Relaxed crystal structures

Li2B6C15N3 (P-62m), relaxed in r2SCAN:
{"group": "P-62m", "cell": {"a": 8.77, "c": 3.743}, "sites": [["Li", "2d", "1/3", "2/3", 0.5], ["N", "3f", 0.1629, 0, 0], ["B", "3f", 0.3254, 0, 0], ["C", "3f", 0.6576, 0, 0], ["B", "3f", 0.8338, 0, 0], ["C", "6j", 0.5001, 0.6727, 0], ["C", "6j", 0.1652, 0.6599, 0]]}

SrB6C15N3 (P-6), relaxed in r2SCAN:
{"group": "P-6", "cell": {"a": 8.766, "c": 4.884}, "sites": [["Sr", "1d", "1/3", "2/3", 0.5], ["N", "3j", 0.1627, -0.0002, 0], ["B", "3j", 0.327, 0.0019, 0], ["C", "3j", 0.6579, 0.0012, 0], ["B", "3j", 0.8339, 0.0001, 0], ["C", "3j", 0.5011, 0.6725, 0], ["C", "3j", 0.1642, 0.6601, 0], ["C", "3j", 0.6727, 0.4988, 0], ["C", "3j", 0.6599, 0.1671, 0]]}

BaB6C15N3 (R32), relaxed in r2SCAN:
{"group": "R32", "cell": {"a": 8.76, "c": 15.707}, "sites": [["Ba", "3b", 0, 0, 0.5], ["N", "9d", 0.1629, 0, 0], ["B", "9d", 0.3262, 0, 0], ["C", "9d", 0.6573, 0, 0], ["B", "9d", 0.8336, 0, 0], ["C", "18f", 0.4998, 0.6726, -0.0035], ["C", "18f", 0.1659, 0.66, -0.004]]}

K3B9C19N4 (P-6m2), relaxed in r2SCAN:
{"group": "P-6m2", "cell": {"a": 10.183, "c": 5.407}, "sites": [["K", "3k", 0.5063, 0.4937, 0.5], ["N", "1c", "1/3", "2/3", 0], ["N", "3j", 0.9181, 0.0819, 0], ["B", "3j", 0.0811, 0.9189, 0], ["B", "3j", 0.8357, 0.1643, 0], ["B", "3j", 0.4144, 0.5856, 0], ["C", "1e", "2/3", "1/3", 0], ["C", "3j", 0.5817, 0.4183, 0], ["C", "3j", 0.1673, 0.8327, 0], ["C", "6l", 0.416, 0.0793, 0], ["C", "6l", 0.0843, 0.4142, 0]]}

K3B9C19N4 (R3m), relaxed in r2SCAN:
{"group": "R3m", "cell": {"a": 5.097, "c": 57.924}, "sites": [["N", "3a", 0, 0, 0.3333], ["N", "9b", 0.8335, 0.1665, 0.0005], ["B", "3a", 0, 0, 0.6665], ["B", "9b", 0.167, 0.833, 0.9993], ["K", "3a", 0, 0, 0.0491], ["B", "3a", 0, 0, 0.4263], ["B", "3a", 0, 0, 0.7596], ["C", "9b", 0.161, 0.839, 0.093], ["C", "9b", 0.839, 0.161, 0.093], ["K", "3a", 0, 0, 0.139], ["B", "3a", 0, 0, 0.5188], ["C", "3a", 0, 0, 0.8521], ["C", "9b", 0.1627, 0.8373, 0.1854], ["C", "9b", 0.8349, 0.1651, 0.1854], ["K", "3a", 0, 0, 0.2319], ["B", "3a", 0, 0, 0.6113], ["B", "3a", 0, 0, 0.9446], ["C", "9b", 0.1603, 0.8397, 0.2781], ["C", "9b", 0.8398, 0.1602, 0.2781]]}
